Relaxed structures: Fm-3m SrCl2(111) on R-3c Ga2O3(0001)

1 cell of SrCl2(111) on 1 of Ga2O3(0001), with [1-10] along [1-210]; the film is strained by +1.3% and +1.3% in the plane and −1.4% along its normal. The learned potential PET-MAD placed the film on the substrate, for up to three pairs of terminations. DFT then relaxed up to 6 Å on each side of the interface, with the rest of the substrate held and the rest of the film rigid, and the same atoms of each slab alone.

The interface (10 Cl, 16 Ga, 24 O and 5 Sr atoms), relaxed in r2SCAN+rVV10:
55
Lattice="4.9855 0 0 -2.4927 4.3175 0 0 0 50.4" pbc="T T F"
Ga 0 2.878 7.591
O 1.554 0.06 7.725
O 4.155 1.317 7.726
O 1.766 2.94 7.724
Ga 2.492 1.438 8.614
Ga 4.985 0 8.968
O 3.268 0.106 9.964
O 0.952 1.434 9.965
O 3.258 2.776 9.964
Ga -0.001 2.879 10.821
Ga 2.493 1.44 11.384
O -0.756 1.568 12.215
O 1.513 2.878 12.215
O -0.756 4.188 12.215
Ga 0 0 13.039
Ga 0 2.878 13.628
O 3.473 0 14.452
O 0.756 1.31 14.452
O -1.736 3.008 14.452
Ga 2.493 1.439 15.276
Ga 0 0 15.864
O 1.736 0.129 16.689
O 4.005 1.439 16.689
O 1.736 2.749 16.689
Ga 0 2.878 17.513
Ga 2.493 1.439 18.101
O 0.754 1.564 18.921
O -1.514 2.882 18.922
O 0.761 4.188 18.921
Ga 0 0 19.744
Ga 0.001 2.878 20.318
O 1.536 0.002 21.167
O 4.216 1.329 21.167
O 1.727 2.986 21.167
Ga 2.493 1.439 22.113
Ga 0 0 22.515
O 3.318 0.148 23.41
O 0.963 1.37 23.41
O 3.198 2.799 23.41
Ga 0 2.878 23.706
Sr 2.493 1.439 25.845
Cl 0 2.878 25.953
Cl 0 0 26.901
Cl 2.493 1.439 28.858
Sr 0 0 29.847
Cl 0 2.879 30.822
Cl 0 0 32.837
Sr 0 2.879 33.812
Cl 2.493 1.44 34.787
Cl 0 2.879 36.803
Sr 2.493 1.44 37.778
Cl 0 0 38.744
Cl 2.487 1.437 40.75
Sr 2.485 4.311 41.714
Cl -0.003 2.878 42.778

The strained slab of Fm-3m SrCl2(111) alone (10 Cl and 5 Sr atoms), relaxed in r2SCAN+rVV10:
15
Lattice="4.9855 0 0 -2.4927 4.3175 0 0 0 32" pbc="T T F"
Cl -0.001 2.878 7.036
Sr 2.491 1.44 8.101
Cl 4.983 0.001 9.062
Cl 2.491 1.44 11.067
Sr -0.001 0.002 12.033
Cl -0.001 2.88 13.008
Cl -0.001 0.002 15.023
Sr -0.001 2.88 15.998
Cl 2.491 1.441 16.973
Cl -0.001 2.88 18.989
Sr 2.491 1.441 19.964
Cl 4.983 0.001 20.93
Cl 2.486 1.438 22.935
Sr 2.483 4.313 23.9
Cl -0.005 2.88 24.964
